Tetragonal SnCd2Hg2Se5 from first principles

This crystal was built from MgCd2Hg2Se5 (I-4m2; itself a constructed crystal) by replacing Mg by Sn.

How was it computed?
We optimised the atoms and lattice with plane-wave r2SCAN in our DFT code, keeping the symmetry. We then ran the hybrid HSE06 (VASP) on the result. For comparison we relaxed it with PBEsol (our DFT code) and the machine-learned potential PET-OMat-S.

Computing times, on virtual CPUs of a shared AMD EPYC server
Method | k-points | One run
r2SCAN (our DFT code) | 6×6×6 | 2.3 min on 1 CPU
PBEsol (our DFT code) | 6×6×6 | 77 s on 1 CPU
r2SCAN+SOC (our DFT code) | 6×6×6 | 1.8 min on 4 CPUs
SCAN0 (VASP) | 3×3×3 | not given
HSE06 (VASP) | 3×3×3 | not given
PET-OMat-S | n/a | under 1 s on 1 CPU
One run is the wall time to compute the 10-atom cell from scratch, at fixed geometry with those k-points, plus any analysis of its bands, orbitals and charges, which differs between methods.

A machine-learned potential finds that this structure, once disturbed, distorts and gains at least 24 meV per atom. Spin-orbit coupling is left out of the properties listed below, though the crystal holds Hg.

What does the calculation predict?
Method | Band gap (eV) | Formation energy (eV/atom) | Volume per atom (Å³) | Highest TO phonon at Γ (cm⁻¹)
r2SCAN | 0.16 | −0.411 | 30.85 | 179
HSE06 | 0.54 | n/a | n/a | n/a
PBEsol | 0.00 | −0.314 | 30.09 | 178
PET-OMat-S | n/a | −0.356 | 32.01 | 165

What is known of its stability?
At 0 K, r2SCAN finds it unstable, with imaginary vibration at the zone centre (down to 32i cm⁻¹).

Where are the atoms?
The crystal is tetragonal (I-4m2). Its primitive cell in fractional coordinates:
a, b, c = 4.403, 4.403, 16.216 Å; α, β, γ = 97.8°, 82.2°, 90°
Sn 0 0 0
Se 0.25 0.25 0.5
Se 0.0594 0.4406 0.8812
Se 0.4406 0.0594 0.1188
Se 0.6538 0.8462 0.6924
Se 0.8462 0.6538 0.3076
Cd 0.393 0.607 0.214
Cd 0.607 0.393 0.786
Hg 0.202 0.798 0.596
Hg 0.798 0.202 0.404

Cd has 4 Se at 2.66 to 2.67 Å; Sn has 4 Se at 2.90 Å; Hg has 4 Se at 2.68 Å.